Relaxed structures: Cmcm NaAlF4(010) on Pnma YF3(010)

3 cells of NaAlF4(010) on 2 of YF3(010), with [10-1] along [100]; the film is strained by +0.8% and −2.8% in the plane and +0.9% along its normal. The learned potential PET-MAD placed the film on the substrate, for up to three pairs of terminations. DFT then relaxed up to 6 Å on each side of the interface, with the rest of the substrate held and the rest of the film rigid, and the same atoms of each slab alone.

The interface (18 Al, 144 F, 18 Na and 24 Y atoms), relaxed in r2SCAN+rVV10:
204
Lattice="0 6.3697 0 -8.6792 0 0 0 0 56" pbc="T T F"
F -4.939 1.006 7.195
F -0.599 1.006 7.195
F -5.91 4.191 7.195
F -1.571 4.191 7.195
F -6.954 0.131 8.419
F -2.614 0.131 8.419
F -8.231 3.318 8.419
F -3.891 3.318 8.419
Y -6.168 2.375 8.463
Y -1.828 2.375 8.463
Y -4.68 5.559 8.462
Y -0.341 5.559 8.462
F -4.889 1.052 9.779
F -0.55 1.052 9.779
F -5.959 4.237 9.781
F -1.619 4.237 9.781
F -7.028 2.14 10.614
F -2.689 2.14 10.614
F -8.159 5.327 10.614
F -3.819 5.327 10.614
Y -8.407 0.836 11.906
Y -4.067 0.836 11.906
F -4.709 3.051 11.915
F -0.369 3.051 11.915
Y -6.786 4.021 11.906
Y -2.446 4.021 11.906
F -6.138 6.234 11.916
F -1.799 6.234 11.916
F -7.02 2.127 13.194
F -2.68 2.127 13.194
F -8.169 5.311 13.194
F -3.829 5.311 13.194
F -4.85 1.058 14.057
F -0.511 1.058 14.057
F -5.999 4.243 14.057
F -1.659 4.243 14.057
F -6.879 0.134 15.335
F -2.539 0.134 15.335
Y -6.238 2.351 15.335
Y -1.898 2.351 15.335
F -8.31 3.319 15.335
F -3.97 3.319 15.335
Y -4.611 5.535 15.335
Y -0.272 5.535 15.335
F -4.85 1.058 16.612
F -0.511 1.058 16.612
F -5.999 4.243 16.612
F -1.659 4.243 16.612
F -7.02 2.127 17.474
F -2.68 2.127 17.474
F -8.169 5.311 17.474
F -3.829 5.311 17.474
Y -8.408 0.834 18.752
Y -4.068 0.834 18.752
F -4.709 3.051 18.752
F -0.369 3.051 18.752
Y -6.781 4.019 18.752
Y -2.441 4.019 18.752
F -6.14 6.236 18.752
F -1.801 6.236 18.752
F -7.02 2.127 20.029
F -2.68 2.127 20.029
F -8.169 5.311 20.029
F -3.829 5.311 20.029
F -4.85 1.058 20.892
F -0.511 1.058 20.892
F -5.999 4.243 20.892
F -1.659 4.243 20.892
F -3.965 3.323 22.15
F -6.884 0.132 22.155
F -2.542 0.138 22.171
Y -6.238 2.344 22.154
Y -1.89 2.361 22.18
F -8.3 3.335 22.164
Y -4.611 5.531 22.163
Y -0.289 5.549 22.179
F -4.874 1.037 23.461
F -0.538 1.066 23.491
F -5.965 4.214 23.465
F -1.624 4.221 23.497
F -7.062 2.124 24.271
F -2.762 2.16 24.28
F -8.115 5.349 24.277
F -3.78 5.298 24.294
Y -6.838 4.006 25.543
Y -4.044 0.791 25.579
F -6.079 6.2 25.618
F -1.683 6.171 25.618
Y -8.355 0.829 25.659
F -0.378 3.058 25.694
Y -2.48 3.991 25.662
F -4.718 3.096 25.769
F -2.598 1.998 26.756
F -6.885 2.134 26.768
F -8.101 5.322 26.818
F -3.712 5.404 26.845
F -0.313 1.062 28.505
F -4.725 0.906 28.609
Na -5.597 2.933 28.562
Na -2.523 0.913 28.714
F -6.027 5.138 28.69
F -3.485 3.218 28.803
F -1.726 5.05 28.757
F -7.749 3.236 28.901
Na -8.255 5.338 29.003
F -6.916 0.931 29.876
Al -8.398 2.006 29.907
Al -5.411 6.251 29.876
F -1.305 2.832 30.036
Al -2.592 4.118 29.964
F -3.866 5.392 30.115
F -0.385 0.792 31.115
F -4.822 1.011 31.2
F -6.202 5.16 31.18
F -7.734 2.987 31.317
F -3.369 3.134 31.291
F -1.741 5.06 31.273
F -2.579 0.918 32.375
Al -4.039 2 32.509
F -5.497 3.049 32.488
Al -6.919 4.111 32.51
F -8.324 5.207 32.499
Al -1.122 6.223 32.51
F -0.427 0.883 33.781
F -4.727 0.973 33.78
F -3.32 3.006 33.781
F -7.62 3.097 33.78
F -6.213 5.129 33.781
F -1.833 5.22 33.78
Na -6.916 0.928 34.162
Na -1.13 3.052 34.162
Na -4.023 5.175 34.162
Na -4.024 1.99 35.752
Na -6.917 4.113 35.752
Na -1.131 6.236 35.752
F -6.213 1.944 36.135
F -1.834 2.035 36.134
F -0.426 4.067 36.135
F -4.727 4.158 36.134
F -3.319 6.19 36.135
F -7.62 6.281 36.134
Al -6.916 0.927 37.405
Al -1.13 3.05 37.405
Al -4.023 5.173 37.405
F -8.364 1.988 37.46
F -2.577 4.111 37.46
F -5.471 6.234 37.46
F -6.192 1.989 38.68
F -1.853 1.987 38.68
F -4.746 4.111 38.68
F -0.406 4.113 38.68
F -7.639 6.234 38.68
F -3.299 6.236 38.68
F -4.024 1.989 39.902
F -6.917 4.112 39.902
F -1.131 6.235 39.902
Al -2.577 0.928 39.958
Al -5.47 3.051 39.958
Al -8.363 5.175 39.958
F -1.874 1.944 41.23
F -6.173 2.035 41.229
F -4.767 4.067 41.23
F -0.387 4.158 41.229
F -7.66 6.191 41.23
F -3.28 6.281 41.229
Na -8.363 1.99 41.611
Na -2.576 4.113 41.611
Na -5.47 6.237 41.611
Na -2.577 0.928 43.201
Na -5.47 3.051 43.201
Na -8.363 5.175 43.201
F -4.766 0.882 43.583
F -0.387 0.973 43.582
F -7.659 3.005 43.583
F -3.28 3.096 43.582
F -1.873 5.129 43.583
F -6.173 5.22 43.582
F -6.918 0.925 44.908
Al -8.363 1.988 44.851
F -1.131 3.049 44.908
Al -2.577 4.111 44.851
F -4.024 5.172 44.908
Al -5.47 6.234 44.851
F -4.75 0.922 46.14
F -0.411 0.921 46.127
F -7.643 3.045 46.14
F -3.305 3.044 46.127
F -6.198 5.167 46.127
F -1.857 5.168 46.14
F -2.579 0.923 47.352
Al -4.021 1.99 47.441
F -5.472 3.046 47.352
Al -6.914 4.113 47.441
F -8.365 5.17 47.352
Al -1.128 6.236 47.441
Na -6.912 0.936 48.702
F -0.413 0.91 48.655
F -4.731 0.959 48.669
F -3.306 3.033 48.655
F -7.624 3.082 48.669
Na -1.126 3.059 48.702
F -6.199 5.156 48.655
Na -4.019 5.182 48.702
F -1.838 5.205 48.669

The strained slab of Cmcm NaAlF4(010) alone (18 Al, 72 F and 18 Na atoms), relaxed in r2SCAN+rVV10:
108
Lattice="0 6.3697 0 -8.6792 0 0 0 0 33.6" pbc="T T F"
F -4.752 0.918 6.824
Na -2.573 0.944 6.78
F -0.392 0.966 6.816
F -7.645 3.041 6.824
Na -5.466 3.067 6.78
F -3.284 3.09 6.816
Na -8.359 5.19 6.779
F -6.178 5.213 6.817
F -1.859 5.165 6.824
Al -8.36 2 8.041
Al -2.574 4.124 8.041
Al -5.467 6.247 8.041
F -6.916 0.935 8.129
F -1.13 3.058 8.129
F -4.023 5.182 8.131
F -0.407 0.936 9.346
F -3.3 3.06 9.347
F -6.195 5.183 9.345
F -4.746 0.935 9.351
F -7.64 3.059 9.351
F -1.854 5.181 9.352
F -2.577 0.937 10.575
Al -4.022 2 10.631
F -5.47 3.061 10.574
Al -6.915 4.123 10.631
F -8.363 5.184 10.574
Al -1.129 6.246 10.631
F -0.426 0.893 11.9
F -4.725 0.984 11.899
F -3.319 3.016 11.9
F -7.618 3.107 11.899
F -6.212 5.139 11.9
F -1.832 5.23 11.899
Na -6.915 0.939 12.281
Na -1.129 3.062 12.281
Na -4.022 5.185 12.281
Na -4.023 2 13.871
Na -6.916 4.123 13.871
Na -1.129 6.247 13.871
F -6.211 1.954 14.254
F -1.833 2.045 14.253
F -0.425 4.077 14.254
F -4.726 4.168 14.253
F -3.318 6.201 14.254
F -7.619 6.292 14.253
Al -6.915 0.937 15.524
Al -1.129 3.061 15.524
Al -4.022 5.184 15.524
F -8.362 1.998 15.579
F -2.576 4.121 15.579
F -5.469 6.245 15.579
F -6.191 2 16.799
F -1.852 1.998 16.799
F -4.745 4.121 16.799
F -0.404 4.123 16.799
F -7.638 6.244 16.799
F -3.297 6.246 16.799
F -4.023 1.999 18.021
F -6.916 4.123 18.021
F -1.13 6.246 18.021
Al -2.576 0.939 18.077
Al -5.469 3.062 18.077
Al -8.362 5.185 18.077
F -6.172 2.045 19.348
F -1.873 1.955 19.349
F -4.766 4.078 19.349
F -0.386 4.169 19.348
F -7.659 6.201 19.349
F -3.279 6.292 19.348
Na -8.361 2 19.73
Na -2.575 4.124 19.73
Na -5.468 6.247 19.73
Na -2.576 0.938 21.32
Na -5.469 3.062 21.32
Na -8.362 5.185 21.32
F -4.765 0.893 21.702
F -0.386 0.983 21.701
F -7.658 3.016 21.702
F -3.279 3.107 21.701
F -1.872 5.139 21.702
F -6.172 5.23 21.701
F -6.916 0.936 23.027
Al -8.362 1.998 22.97
F -1.13 3.059 23.027
Al -2.576 4.122 22.97
F -4.023 5.182 23.027
Al -5.469 6.245 22.97
F -0.41 0.931 24.246
F -3.304 3.055 24.246
F -6.196 5.178 24.246
F -4.749 0.932 24.259
F -7.642 3.055 24.259
F -1.856 5.179 24.259
F -2.578 0.933 25.471
F -5.471 3.057 25.471
F -8.364 5.18 25.471
Al -4.02 2 25.56
Al -6.913 4.123 25.56
Al -1.127 6.247 25.56
Na -6.911 0.946 26.821
F -0.411 0.92 26.774
F -4.73 0.969 26.788
F -3.305 3.043 26.774
F -7.623 3.092 26.788
Na -1.125 3.069 26.821
F -6.198 5.167 26.774
Na -4.018 5.192 26.821
F -1.837 5.216 26.788
